Relaxed surfaces of Na2B3Si3Li (P63/mcm)

Miller indices refer to the conventional cell with roughly a = 6.0 Å, c = 8.8 Å. A slab's termination, or an adsorbate's site, needn't be the most stable one. Unless it was free, the lattice is the bulk crystal's, which may come from another functional.

A (0001) slab (24 B, 8 Li, 16 Na and 24 Si atoms), relaxed in r2SCAN:
72
Lattice="5.9711 0 0 0 10.3422 0 0 0 32.5771" pbc="T T F"
Na 0.03 3.322 7.595
Na 2.952 8.733 7.602
Li 2.988 5.166 8.237
Si 4.953 1.681 9.62
Si 2.011 3.407 9.648
B 4.005 3.46 9.609
B 1.043 5.154 9.595
Si 5.02 5.194 9.586
Si 1.969 6.915 9.62
B 3.975 6.897 9.581
Si 4.999 8.632 9.586
Si 1.957 0.028 9.655
B 0.959 1.721 9.7
B 0.994 8.644 9.671
B 3.957 10.321 9.689
Li 5.953 10.337 11.722
Na 5.96 3.437 11.839
Li 2.996 5.174 11.772
Na 2.994 8.629 11.842
Na 2.989 1.704 11.878
Na 5.964 6.917 11.85
Si 1.014 5.172 14.046
B 4.977 5.172 14.045
B 1.995 0.001 14.097
Si 4.003 0 14.087
Si 0.981 1.703 14.076
B 4.971 1.727 14.083
B 1.985 3.443 14.062
Si 3.966 3.467 14.062
B 1.985 6.9 14.059
Si 3.967 6.876 14.059
Si 0.982 8.641 14.072
B 4.974 8.614 14.078
Li 0.014 0.003 16.293
Na 2.987 1.723 16.295
Na 5.97 3.448 16.282
Li 2.972 5.169 16.284
Na 5.97 6.896 16.281
Na 2.987 8.618 16.296
Si 1.971 -0.001 18.531
B 1 1.728 18.515
Si 4.991 1.705 18.515
B 3.986 3.444 18.494
Si 2.005 3.469 18.501
B 0.99 5.17 18.48
Si 4.953 5.171 18.49
Si 2.003 6.873 18.505
B 3.983 6.899 18.499
B 1.001 8.614 18.518
Si 4.99 8.637 18.519
B 3.979 10.341 18.532
Na 2.997 1.735 20.738
Na 5.968 3.467 20.699
Na 5.963 6.884 20.735
Na 2.992 8.597 20.727
Li 5.961 10.339 20.805
Li 3.003 5.176 20.855
Si 0.975 1.764 22.929
B 2.027 3.45 22.877
Si 1.028 5.143 22.922
B 4.999 5.192 22.888
B 1.992 6.869 22.906
B 1.943 0.017 22.982
B 4.951 1.711 22.968
Si 4.004 3.49 22.957
Si 3.958 6.882 22.991
Si 1.016 8.598 22.958
B 4.981 8.616 22.996
Si 3.937 10.32 22.991
Li 5.969 0.005 24.341
Na 2.956 1.849 24.982
Na 0.034 6.781 24.975

A (11-20) slab (24 B, 8 Li, 16 Na and 24 Si atoms), relaxed in r2SCAN with the first 30 atoms held:
72
Lattice="8.8786 0 0 0 10.3422 0 0 0 26.7622" pbc="T T F"
Si 2.22 0 11.412
B 6.659 0 11.388
B 6.659 3.445 11.392
Si 2.22 3.465 11.38
Si 2.22 6.877 11.38
B 6.659 6.897 11.392
B 2.22 1.726 12.385
Si 6.659 1.706 12.396
B 2.22 5.171 12.389
Si 6.659 5.171 12.365
B 2.22 8.616 12.385
Si 6.659 8.637 12.396
Li 0 0 13.381
Li 4.439 0 13.381
Na 0 3.447 13.381
Na 4.439 3.447 13.381
Na 0 6.895 13.381
Na 4.439 6.895 13.381
Si 2.22 1.706 14.366
B 6.659 1.726 14.378
Si 2.22 5.171 14.397
B 6.659 5.171 14.374
Si 2.22 8.637 14.366
B 6.659 8.616 14.378
B 2.22 0 15.374
Si 6.659 0 15.351
B 2.22 3.445 15.37
Si 6.659 3.465 15.382
B 2.22 6.897 15.37
Si 6.659 6.877 15.382
Na 4.846 3.404 6.838
Na 4.846 6.939 6.838
Li 4.591 0 7.471
Si 3.28 1.742 8.763
B 5.342 1.721 8.772
Si 3.308 5.171 8.817
B 5.329 5.171 8.802
Si 3.28 8.6 8.763
B 5.342 8.621 8.772
B 2.602 0 9.438
Si 6.129 0 9.444
B 2.571 3.455 9.437
B 2.571 6.887 9.437
Si 6.066 3.452 9.481
Si 6.066 6.89 9.481
Na 0.02 1.763 9.986
Na 0.02 8.579 9.986
Li 0.102 5.171 10.535
Li 4.458 5.171 11.001
Na 4.411 1.707 11.111
Na 4.411 8.636 11.111
Na 8.851 1.707 15.651
Na 8.851 8.636 15.651
Li 0.018 5.171 15.762
Li 4.541 5.171 16.227
Na 4.459 1.763 16.776
Na 4.459 8.579 16.776
Si 1.689 0 17.318
B 7.041 0 17.325
Si 1.627 3.452 17.281
B 7.01 3.455 17.325
Si 1.627 6.89 17.281
B 7.01 6.887 17.325
Si 7.747 5.171 17.945
B 0.903 1.721 17.99
Si 7.719 1.742 17.999
B 0.89 5.171 17.96
B 0.903 8.621 17.99
Si 7.719 8.6 17.999
Li 0.152 0 19.291
Na 0.407 3.404 19.924
Na 0.407 6.939 19.924

A (10-12) slab (24 B, 8 Li, 16 Na and 24 Si atoms), relaxed in r2SCAN:
72
Lattice="5.9711 0 0 0 13.6305 0 0 0 28.2933" pbc="T T F"
Li 5.9 3.376 7.884
Si 4.101 12.558 7.878
Si 4.932 5.784 7.963
Na 5.805 8.572 8.184
Na 3.05 1.533 8.445
B 0.733 5.43 8.43
B 2.342 12.165 8.354
Si 2.104 4.273 9.097
B 4.075 4.354 9.139
Si 0.948 11.091 9.114
B 4.937 11.211 9.16
Na 0.077 0.222 9.643
Na 2.867 7.142 9.567
B 1.037 2.952 10.158
Si 5.026 3.005 10.232
B 1.965 9.806 10.229
Si 3.942 9.839 10.179
Li 3.12 12.538 10.706
Li 5.867 5.94 10.803
Si 2.049 1.67 11.336
B 4.015 1.699 11.338
Si 0.934 8.504 11.329
B 4.932 8.525 11.317
Na 2.977 4.473 11.927
Na 0.008 11.274 11.917
B 1.944 7.208 12.438
Si 3.947 7.217 12.432
B 1.014 0.425 12.472
Si 4.988 0.408 12.476
Na 2.979 9.978 12.997
Na 5.969 3.161 13.055
Si 0.94 5.919 13.561
B 4.931 5.921 13.575
B 4.011 12.727 13.593
Si 2.033 12.761 13.573
Li 5.944 8.588 14.051
Li 2.959 1.946 14.243
B 1.946 4.613 14.718
Si 3.926 4.615 14.732
B 1.026 11.438 14.7
Si 5.019 11.404 14.72
Na 2.983 7.374 15.238
Na 5.964 0.557 15.296
Si 2.002 10.126 15.817
B 4 10.109 15.821
Si 0.962 3.318 15.861
B 4.93 3.327 15.855
Na 5.963 6.062 16.366
Na 2.993 12.891 16.377
B 1.946 2.009 16.976
Si 3.919 2.03 16.965
B 1.029 8.836 16.956
Si 5.034 8.864 16.958
Li 2.882 4.594 17.49
Li 0.134 11.627 17.587
Si 0.957 0.696 18.114
B 4.951 0.728 18.064
Si 2.04 7.53 18.062
B 4.023 7.582 18.136
Na 5.853 3.392 18.726
Na 3.062 10.313 18.65
B 1.952 12.954 19.134
B 1.089 6.181 19.154
Si 5.09 6.262 19.197
Si 3.934 13.074 19.179
Na 0.064 9.002 19.848
B 3.718 5.105 19.863
B 5.328 12 19.94
Na 2.819 1.963 20.109
Si 1.946 4.751 20.33
Li 2.914 7.158 20.409
Si 1.116 11.607 20.415

A (21-32) slab (36 B, 12 Li, 24 Na and 36 Si atoms), relaxed in r2SCAN:
108
Lattice="10.6997 0 0 -4.0352 14.3235 0 0 0 25.5479" pbc="T T F"
Na -2.425 13.626 7.113
Na -0.722 7.868 7.422
B 0.659 2.44 8.049
Si 2.262 7.693 8.013
Si -1.316 10.913 8.03
Si 0.85 4.296 8.07
Li 1.406 10.231 8.252
Na 4.954 6.363 8.442
B 4.594 0.284 8.51
Si 4.033 10.705 8.529
B 0.161 0.991 8.639
Na 2.99 13.364 8.578
Li 3.436 3.396 8.673
B 2.001 5.798 8.662
Si -0.008 12.796 8.688
B 5.967 3.668 8.816
Na 6.723 9.435 8.91
Na 8.645 2.421 9.007
B 3.579 8.816 9.107
Si 5.728 1.754 9.165
Si 5.982 13.692 9.217
B 7.825 6.799 9.267
Si 7.257 4.95 9.596
B 5.297 11.837 9.63
B -1.058 9.874 9.74
Si 1.084 2.422 10.001
Li -0.81 5.5 10.085
Si -1.697 7.989 10.269
Li -2.399 12.194 10.293
B 0.401 0.56 10.399
Si 2.608 5.269 10.489
B 0.684 12.634 10.559
Na 1.27 8.038 10.701
Na 3.384 0.788 10.829
Si 4.249 8.24 10.923
B 6.44 1.181 10.97
Si 0.074 10.826 11.081
B 2.199 3.468 11.178
Na 2.984 11.022 11.297
Na 5.021 3.86 11.382
B 7.916 4.267 11.422
Si 5.898 11.265 11.46
Li 6.668 6.957 11.613
B 3.633 6.5 11.659
Si 1.832 13.763 11.67
Li 4.618 14.149 11.957
Si 7.489 2.406 12.072
B -1.087 7.281 12.068
B 5.299 9.46 12.068
Si -3.116 14.238 12.189
Na -2.432 9.802 12.416
Na -0.31 2.734 12.504
Si 8.958 5.494 12.578
B 6.986 12.412 12.671
B 0.641 10.176 12.877
Si 2.705 2.77 12.97
Na 1.274 5.53 13.044
Na -0.64 12.786 13.131
Si 0.044 8.349 13.359
B 2.051 0.983 13.48
Si 4.174 5.858 13.476
B 2.329 13.127 13.48
Li 3.01 8.438 13.591
Li 4.995 1.307 13.935
B 8.029 1.764 13.889
Si 5.796 8.824 13.877
B 3.747 3.997 14.126
Si 1.73 11.323 14.088
Na 6.642 4.404 14.166
Na 4.644 11.566 14.251
B -1.236 4.796 14.37
Si -3.146 11.762 14.467
Si 7.414 0.025 14.625
B 5.223 7.083 14.578
Na 8.279 7.476 14.719
Na 10.393 0.226 14.847
B 6.944 9.954 14.989
Si 9.055 2.995 15.059
B 0.562 7.704 15.149
Si 2.661 0.275 15.279
Li -0.673 10.394 15.254
Li 1.774 2.764 15.463
Si -0.121 5.842 15.547
B -2.014 12.714 15.807
B 2.331 10.75 15.917
Si 4.406 3.314 15.952
B 3.838 1.465 16.281
Si 1.646 8.896 16.331
Si 5.935 6.51 16.383
B 4.049 13.771 16.441
Na 3.018 5.843 16.541
Na 0.904 13.153 16.638
B 5.696 4.596 16.732
B 9.662 2.466 16.886
Li 8.227 4.868 16.875
B 0.802 7.273 16.909
Si 7.636 9.791 16.86
B 7.068 7.98 17.038
Na 4.638 9.224 16.97
Si 3.595 11.883 17.019
Na 6.709 1.901 17.106
Li 6.222 12.357 17.295
Si 9.401 0.571 17.535
Si 0.113 3.968 17.478
B 0.304 5.824 17.499
Si -1.756 11.675 17.518
Na 1.686 0.396 18.126
Na -0.647 8.962 18.435

A (20-23) slab (36 B, 12 Li, 24 Na and 36 Si atoms), relaxed in r2SCAN with the first 39 atoms held:
108
Lattice="5.9711 0 0 2.9855 23.5792 0 0 0 26.3424" pbc="T T F"
Si 4.986 17.383 11.128
B 6.968 17.37 11.144
Li 5.971 20.177 11.304
B 4.975 22.984 11.465
Si 6.956 22.971 11.48
Na 2.986 2.209 11.629
Si 1.97 5.015 11.791
B 3.978 5.015 11.791
Na 2.986 7.82 11.953
B 1.989 10.624 12.117
Si 3.97 10.638 12.102
Li 2.986 13.432 12.278
B 3.982 16.239 12.438
Si 7.972 16.225 12.454
Na 2.986 19.043 12.602
Si 4.002 21.849 12.765
B 7.964 21.849 12.765
Na 5.971 1.075 12.927
B 0.997 3.879 13.091
Si 4.986 3.893 13.076
Li 5.971 6.686 13.251
B 4.975 9.494 13.412
Si 6.956 9.48 13.427
Na 5.971 12.298 13.576
Si 4.955 15.103 13.738
B 6.964 15.103 13.738
Na 5.971 17.909 13.9
Si 6.956 20.726 14.049
B 4.975 20.713 14.065
Li 5.971 23.52 14.225
Si 2.001 2.735 14.401
B 3.982 2.748 14.385
Na 2.986 5.552 14.55
B 1.993 8.358 14.712
Si 4.002 8.358 14.712
Na 2.986 11.164 14.874
Si 2.001 13.981 15.023
B 3.982 13.968 15.038
Li 2.986 16.775 15.199
Na 5.91 5.744 7.449
Si 1.059 2.973 7.532
Li 0.095 0.581 7.794
Si 4.816 8.596 7.814
Na 6.086 11.285 7.76
B 5.261 2.684 8.051
Si 7.02 14.222 8.114
B 6.598 8.199 8.249
Si 4.888 19.679 8.384
B 5.279 13.752 8.568
Li 6.042 17.1 8.673
Na 5.947 22.377 8.65
Si 3.893 1.623 8.867
B 1.921 1.716 8.894
B 6.65 19.418 8.947
Na 3.06 4.504 8.989
Si 2.027 7.271 9.191
B 4.01 7.329 9.213
Si 3.894 12.8 9.513
B 1.921 12.934 9.515
Na 3.123 15.692 9.48
Li 3.069 10.124 9.573
B 4.042 18.53 9.841
Si 8.033 18.453 9.858
Na 2.962 21.264 9.997
B 4.968 0.478 10.116
Si 0.975 0.531 10.169
Li 6.031 3.52 10.343
B 0.985 6.155 10.501
Si 4.986 6.153 10.497
Na 5.936 8.969 10.692
B 4.968 11.738 10.806
Si 6.964 11.747 10.79
Na 6.013 14.56 11.016
Si 3.951 19.565 15.347
B 7.951 19.572 15.336
Na 2.938 22.399 15.502
B 1.001 1.63 15.691
Si 4.977 1.626 15.714
Na 6.005 4.408 15.817
Si 0.978 7.228 16.005
B 4.981 7.203 15.984
Li 5.86 10.008 16.229
B 6.962 12.869 16.312
Si 4.988 12.837 16.357
Na 6.024 15.612 16.586
B 4.894 18.431 16.645
Si 6.876 18.504 16.627
Li 2.9 3.271 16.947
B 4.047 0.44 16.987
Si 2.076 0.578 16.993
Na 5.809 21.26 17.059
B 1.952 6.047 17.284
Si 3.934 6.102 17.301
B 2.293 17.56 17.541
Na 2.88 8.891 17.559
B 4.01 11.618 17.572
Si 2.026 11.76 17.595
Li 2.901 19.866 17.818
B 3.676 23.205 17.937
Na 3.115 14.437 18.12
Si 4.049 17.266 18.087
B 5.335 5.188 18.252
Si 7.906 22.734 18.388
B 6.593 10.819 18.489
Si 1.146 4.794 18.692
Na 5.856 2.096 18.757
Si 4.85 10.422 19.002
Na 5.958 7.668 19.103

A (20-23) slab (36 B, 12 Li, 24 Na and 36 Si atoms), relaxed in r2SCAN with the first 39 atoms held:
108
Lattice="5.9711 0 0 2.9855 23.5792 0 0 0 26.3406" pbc="T T F"
B 4.979 18.446 11.142
Si 6.987 18.446 11.142
Na 5.971 21.252 11.304
Si 2.001 0.49 11.453
B 3.982 0.477 11.468
Li 2.986 3.284 11.629
B 1.989 6.091 11.789
Si 3.97 6.078 11.805
Na 2.986 8.895 11.953
Si 1.97 11.701 12.116
B 3.978 11.701 12.116
Na 2.986 14.507 12.278
Si 3.97 17.324 12.427
B 7.96 17.311 12.442
Li 2.986 20.118 12.602
B 3.982 22.925 12.763
Si 7.972 22.912 12.778
Na 5.971 2.15 12.927
Si 1.016 4.956 13.089
B 4.979 4.956 13.089
Na 5.971 7.761 13.251
Si 4.986 10.579 13.4
B 6.968 10.565 13.415
Li 5.971 13.373 13.576
B 4.975 16.18 13.736
Si 6.956 16.166 13.752
Na 5.971 18.984 13.9
Si 4.955 21.79 14.063
B 6.964 21.79 14.063
Na 2.986 1.016 14.225
B 1.989 3.82 14.389
Si 3.97 3.833 14.374
Li 2.986 6.627 14.55
Si 2.001 9.421 14.725
B 3.982 9.434 14.71
Na 2.986 12.239 14.874
B 1.993 15.044 15.036
Si 4.002 15.044 15.036
Na 2.986 17.85 15.199
Na 5.71 1.126 7.223
Si 4.923 4.042 7.442
Si 7.022 9.558 7.77
Na 5.928 12.381 7.778
B 0.699 3.556 7.867
Li 5.909 6.985 8.047
Si 4.821 15.273 8.133
Na 6.099 17.963 8.127
B 5.263 9.262 8.312
Si 7.051 20.92 8.419
B 6.602 14.872 8.566
Si 2.089 2.589 8.788
B 4.054 2.746 8.837
Na 2.841 5.527 8.826
B 5.292 20.484 8.87
Li 6.077 23.576 9.132
Si 3.884 8.299 9.216
B 1.902 8.38 9.204
Na 3.025 11.157 9.28
Si 2.032 13.949 9.511
B 4.015 14.004 9.531
Si 3.917 19.502 9.828
B 7.918 19.631 9.847
Li 3.085 16.822 9.886
Na 3.062 22.336 10.02
B 1.016 1.509 10.078
Si 4.991 1.564 10.124
Na 5.931 4.401 10.329
Si 0.962 7.237 10.501
B 4.962 7.224 10.502
Li 6.032 10.052 10.611
Si 4.988 12.818 10.808
B 6.959 12.833 10.816
Na 5.945 15.648 11.012
B 3.973 20.668 15.364
Si 7.973 20.686 15.378
Li 3.054 23.464 15.603
Si 0.963 2.671 15.675
B 4.963 2.678 15.665
Na 5.923 5.503 15.826
Si 4.977 8.312 16.038
B 6.972 8.309 16.009
Na 6.007 11.096 16.144
B 5.013 13.955 16.33
Li 6.067 16.485 16.279
Si 6.989 13.928 16.359
B 6.995 19.521 16.663
Si 5.015 19.562 16.676
Na 6.009 22.342 16.915
B 1.902 1.532 16.974
Si 3.886 1.615 16.96
B 4.048 7.126 17.312
Si 2.078 7.261 17.312
Li 2.889 9.969 17.28
Na 2.822 4.367 17.386
B 2.013 12.705 17.596
Si 3.991 12.83 17.643
B 3.604 18.658 17.633
B 5.265 0.669 17.88
Li 5.884 2.973 18.144
Na 2.933 15.533 18.148
Si 7.794 18.249 18.057
B 6.664 6.312 18.259
Si 1.053 0.372 18.423
Na 2.942 21.131 18.453
B 5.423 11.958 18.587
Si 4.921 5.843 18.712
Si 7.185 11.461 18.996
Na 5.881 8.792 19.098

A (10-13) slab (24 B, 8 Li, 16 Na and 24 Si atoms), relaxed in r2SCAN with the first 30 atoms held:
72
Lattice="5.9711 0 0 2.9855 17.8744 0 0 0 26.5939" pbc="T T F"
Li 5.971 2.205 11.263
Si 2.001 6.315 11.468
B 3.982 6.298 11.478
Na 5.971 10.394 11.691
Si 4.002 14.489 11.905
B 7.964 14.489 11.905
Na 2.986 0.709 12.119
B 0.997 4.806 12.332
Si 4.986 4.788 12.342
Li 2.986 8.898 12.547
B 4.975 12.991 12.762
Si 6.956 13.009 12.752
Na 2.986 17.087 12.975
Si 1.97 3.308 13.189
B 3.978 3.308 13.189
Na 5.971 7.402 13.403
B 1.989 11.499 13.616
Si 3.97 11.481 13.626
Li 5.971 15.591 13.832
B 0.997 1.81 14.047
Si 4.986 1.827 14.037
Na 2.986 5.906 14.26
B 4.979 10.001 14.474
Si 6.987 10.001 14.474
Na 2.986 14.095 14.688
Si 2.001 0.3 14.911
B 3.982 0.318 14.901
Li 5.971 4.41 15.116
B 1.989 8.503 15.331
Si 3.97 8.52 15.321
Li 0.089 0.373 7.922
Na 5.972 16.384 8.116
Si 1.086 2.735 8.473
B 5.283 2.303 8.852
Na 2.996 14.83 9.049
B 1.942 1.104 9.346
Si 3.912 1.058 9.314
Na 6.086 5.395 9.337
Si 1.851 9.418 9.69
B 3.611 8.961 10.101
B 7.976 17.444 10.107
Si 3.98 17.445 10.154
Na 3.058 3.775 10.389
Li 5.984 13.686 10.501
Si 5.009 7.767 10.633
B 6.987 7.856 10.701
Na 2.981 11.806 10.83
B 4.996 15.935 10.979
Si 6.973 15.963 11
Na 5.963 12.637 15.567
B 3.958 16.657 15.656
Si 7.929 16.67 15.724
Na 3.065 2.828 16.006
Si 6.941 7.031 16.195
B 4.961 7.048 16.252
B 6.946 15.155 16.506
Li 2.902 11.364 16.616
Si 4.976 15.257 16.606
B 1.908 5.491 17.006
Na 6.069 1.123 17.068
Si 3.88 5.567 17.065
Na 5.881 9.725 17.322
B 3.966 13.729 17.38
B 5.247 4.31 17.512
Si 7.974 13.773 17.477
Si 1.048 3.851 17.866
Na 2.942 8.2 18.212
B 7.023 12.192 18.209
Li 6.067 6.218 18.435
Si 5.056 12.4 18.368
B 3.679 11.193 18.927
Si 1.901 10.667 19.224

A (10-10) slab (12 B, 4 Li, 8 Na and 12 Si atoms), relaxed in r2SCAN:
36
Lattice="5.9711 0 0 0 8.8786 0 0 0 23.4433" pbc="T T F"
Na 0 0 7.075
Na 0 4.439 7.075
Si 3.97 2.22 7.218
Si 2.001 6.659 7.218
B 2.232 2.22 7.88
B 3.74 6.659 7.88
Li 2.986 0 8.91
Li 2.986 4.439 8.91
B 4.814 2.22 9.088
B 1.157 6.659 9.088
Si 0.836 2.22 9.187
Si 5.135 6.659 9.187
Si 3.839 2.22 10.811
Si 2.132 6.659 10.811
Na 0 0 10.884
B 1.871 2.22 10.899
Na 0 4.439 10.884
B 4.1 6.659 10.899
B 4.857 2.22 12.545
B 1.114 6.659 12.545
Na 2.986 0 12.559
Si 0.853 2.22 12.633
Na 2.986 4.439 12.559
Si 5.118 6.659 12.633
Si 3.821 2.22 14.257
Si 2.15 6.659 14.257
B 1.828 2.22 14.355
B 4.143 6.659 14.355
Li 0 0 14.533
Li 0 4.439 14.533
B 5.217 2.22 15.563
B 0.754 6.659 15.563
Si 0.985 2.22 16.225
Si 4.986 6.659 16.225
Na 2.986 0 16.368
Na 2.986 4.439 16.368

A (10-11) slab (18 B, 6 Li, 12 Na and 18 Si atoms), relaxed in r2SCAN with the first 21 atoms held:
54
Lattice="5.9711 0 0 2.9855 10.2747 0 0 0 27.8551" pbc="T T F"
Na 5.971 4.202 11.508
B 0.997 1.418 11.878
Si 4.986 1.407 11.896
Li 2.986 8.906 12.253
B 1.989 6.119 12.627
Si 3.97 6.129 12.61
Na 2.986 3.335 12.998
Si 1.97 0.549 13.37
B 3.978 0.549 13.37
Na 5.971 8.038 13.742
Si 6.956 5.243 14.13
B 4.975 5.254 14.113
Li 5.971 2.467 14.487
Si 7.972 9.965 14.844
B 3.982 9.955 14.862
Na 2.986 7.171 15.232
B 1.993 4.385 15.604
Si 4.002 4.385 15.604
Na 2.986 1.6 15.977
B 6.968 9.09 16.347
Si 4.986 9.08 16.365
Si 1.915 3.992 7.231
Na 5.742 5.978 7.674
B 3.666 3.751 7.815
Li 3.076 1.471 8.042
Si 7.022 8.885 8.039
B 5.278 8.503 8.573
B 1.09 3.123 8.88
Si 5.065 3.092 8.927
Na 0.177 0.311 8.996
Si 3.89 7.758 9.68
B 7.897 7.914 9.653
Li 2.847 4.955 9.815
Si 2.023 2.287 10.395
B 3.995 2.292 10.411
Na 6.02 9.765 10.789
Si 6.967 6.967 11.109
B 4.979 6.978 11.152
Li 5.911 6.291 16.788
B 4.982 3.536 17.11
Si 6.957 3.556 17.111
Na 6.016 0.777 17.43
Si 8.022 8.267 17.819
B 4.031 8.211 17.861
Na 2.966 5.454 18.273
B 1.959 2.631 18.589
Si 3.938 2.675 18.599
Li 5.791 9.914 18.795
B 6.688 7.574 18.997
Si 4.901 7.36 19.503
B 5.339 1.948 19.705
Na 6.036 4.535 19.944
Si 1.152 1.641 20.201
Na 2.84 9.287 20.578

A (10-11) slab (36 B, 12 Li, 24 Na and 36 Si atoms), relaxed in r2SCAN:
108
Lattice="5.9711 0 0 0 20.5494 0 0 0 28.2254" pbc="T T F"
Si 1.849 5.921 7.33
Na 2.91 2.983 7.411
Na 0.067 13.355 7.613
B 3.616 5.51 7.814
Si 3.971 0.213 8.018
Si 1.072 10.573 8.043
Li 0.194 7.965 8.446
B 2.211 0.025 8.609
B 5.284 10.296 8.599
Si 2.038 15.305 8.719
Li 2.887 18.3 8.783
B 1.069 4.832 8.892
Si 5.04 4.794 8.901
Na 0.034 2.058 9.175
Na 3.054 12.366 9.166
B 3.804 14.962 9.229
Si 3.9 9.544 9.674
B 1.913 9.671 9.675
Si 0.83 19.807 9.68
B 4.813 19.881 9.653
Na 5.84 17.049 9.807
Na 2.948 6.777 10.011
B 1.14 14.343 10.323
Si 2.041 3.932 10.385
B 4.018 3.94 10.409
Si 5.149 14.257 10.413
Li 3.045 1.287 10.69
Li 0.125 11.352 10.686
Si 0.954 8.727 11.118
B 4.95 8.71 11.148
B 1.891 18.974 11.143
Si 3.866 19.013 11.145
Na 0.009 5.909 11.484
Na 2.926 16.224 11.492
Si 2.053 13.437 11.82
B 1.045 3.094 11.89
Si 5.016 3.098 11.901
B 4.037 13.439 11.852
Na 5.967 0.364 12.29
Na 3.011 10.649 12.261
B 1.967 7.843 12.613
Si 3.937 7.828 12.648
Si 0.874 18.088 12.627
B 4.877 18.11 12.622
Li 3 4.991 12.946
Li 5.92 15.444 13.067
B 1.066 12.576 13.321
Si 5.063 12.582 13.318
Si 2.053 2.264 13.385
B 4.037 2.256 13.412
Na 0.015 9.776 13.743
Na 2.955 20.049 13.767
Si 1 6.988 14.113
B 4.966 6.988 14.113
B 1.889 17.262 14.113
Si 3.893 17.262 14.113
Na 0.015 4.199 14.483
Na 2.955 14.475 14.458
Si 2.053 11.711 14.841
B 4.037 11.719 14.814
B 1.066 1.4 14.904
Si 5.063 1.394 14.908
Li 5.92 19.08 15.158
Li 3 8.985 15.279
B 1.967 6.133 15.612
Si 3.937 6.147 15.578
Si 0.874 16.436 15.599
B 4.877 16.415 15.604
Na 5.967 13.612 15.936
Na 3.011 3.326 15.964
B 1.045 10.881 16.335
Si 5.016 10.878 16.325
Si 2.053 0.538 16.405
B 4.037 0.537 16.373
Na 0.009 8.066 16.741
Na 2.926 18.301 16.734
Si 0.954 5.249 17.107
B 4.95 5.265 17.078
Si 3.866 15.512 17.08
B 1.891 15.551 17.083
Li 0.125 2.623 17.539
Li 3.045 12.688 17.535
Si 2.041 10.043 17.841
B 4.018 10.035 17.816
Si 5.149 20.268 17.813
B 1.14 20.182 17.903
Na 2.948 7.198 18.215
Na 5.84 17.476 18.419
Si 0.83 14.718 18.545
B 1.913 4.304 18.551
Si 3.9 4.431 18.551
B 4.813 14.644 18.572
B 3.804 19.562 18.997
Na 3.054 1.609 19.059
Na 0.034 11.918 19.05
B 1.069 9.143 19.333
Si 5.04 9.181 19.324
Li 2.887 16.224 19.442
Si 2.038 19.22 19.506
B 5.284 3.679 19.626
B 2.211 13.95 19.617
Li 0.194 6.01 19.78
Si 1.072 3.402 20.182
Si 3.971 13.762 20.208
B 3.616 8.465 20.412
Na 0.067 0.62 20.613
Na 2.91 10.992 20.814
Si 1.849 8.055 20.895

A (21-32) slab (36 B, 12 Li, 24 Na and 36 Si atoms), relaxed in r2SCAN with the first 42 atoms held:
108
Lattice="10.6997 0 0 -4.0352 14.3235 0 0 0 25.2734" pbc="T T F"
Na -0.351 2.653 10.708
Na -2.369 9.814 10.708
Si 2.607 2.931 11.025
Si 9.056 5.333 10.988
B 0.583 10.101 11.004
B 7.045 12.486 11.009
Na 1.315 5.611 11.304
Na -0.703 12.773 11.304
B 2.044 1.121 11.601
Si 4.273 5.916 11.596
Si 0.04 8.296 11.615
B 2.249 13.056 11.603
Li 4.998 1.408 11.901
Li 2.981 8.57 11.901
B 7.953 1.695 12.201
B 3.713 4.084 12.198
Si 5.922 8.844 12.186
Si 1.688 11.224 12.205
Na 6.665 4.367 12.497
Na 4.647 11.528 12.497
B -1.083 4.653 12.793
B 5.379 7.039 12.798
Si -3.094 11.807 12.814
Si 3.355 14.208 12.776
Na 10.348 0.164 13.093
Na 8.331 7.325 13.093
Si 2.607 0.468 13.385
Si 9.073 2.848 13.404
B 0.583 7.608 13.392
B 7.043 9.997 13.39
Li 1.315 3.122 13.69
Li -0.703 10.284 13.69
Si 4.256 3.396 13.975
Si 0.022 5.776 13.994
B 2.251 10.571 13.989
B -1.989 12.959 13.987
Na 2.981 6.081 14.286
Na 0.963 13.242 14.286
B 3.713 1.591 14.586
Si 5.939 6.359 14.603
Si 1.688 8.761 14.565
B 3.915 13.529 14.581
Na 8.927 1.525 6.9
Na 6.89 8.549 7.007
Si 6.081 2.052 7.299
Si 7.264 4.048 7.733
B 5.699 11.307 7.935
Si 6.004 13.16 7.935
Si 0.744 2.355 8.016
Li -2.499 11.418 7.998
Li -0.359 4.797 8.218
B -1.453 9.308 8.159
Na 1.224 7.944 8.308
B 7.952 5.662 8.397
B 0.425 0.419 8.536
Na 3.367 0.959 8.472
Si 2.378 5.37 8.573
B 5.178 9.87 8.562
Si -1.689 7.409 8.731
B 0.575 12.33 8.993
B 6.384 1.261 9.12
Si -0.095 10.501 9.066
B 1.939 3.495 9.204
Si 4.327 8.269 9.181
Na 2.951 11.113 9.177
Na 4.837 3.951 9.342
B 7.962 4.326 9.68
B 3.641 6.457 9.746
Si 1.717 13.737 9.771
Si 5.967 11.37 9.917
Li 6.598 6.772 10.231
Li 4.485 14.19 10.253
Si 7.396 2.41 10.394
B 5.356 9.502 10.384
Si -3.077 14.249 10.391
B -1.019 7.098 10.522
Na 6.723 1.978 14.828
Na 4.722 9.07 14.81
B 5.365 4.528 15.134
Si 3.204 11.733 15.147
B 9.741 2.228 15.198
Si 7.674 9.282 15.2
Li 8.636 4.816 15.42
Li 6.836 11.774 15.363
B 0.678 5.203 15.783
Si -1.284 12.329 15.822
Si 8.973 0.416 15.86
B 7.022 7.418 15.871
B 4.745 12.816 16.107
B -1.846 10.477 16.193
Na 1.365 0.642 16.336
Si 4.362 1.081 16.403
Si 0.183 3.35 16.423
B 2.403 8.207 16.38
Na -0.745 7.714 16.513
B 4.413 11.294 16.661
B 0.079 13.473 16.785
Si 6.079 4.427 17.013
Si 1.907 6.356 16.978
Li 4.531 6.727 17.024
Li 2.515 13.559 17.032
B 5.446 2.624 17.06
Si 3.293 9.831 17.203
Na 2.929 3.725 17.496
Si 7.289 6.441 17.619
Na 0.491 10.879 17.588
Na 8.45 2.744 17.941
Na 6.698 9.509 17.938
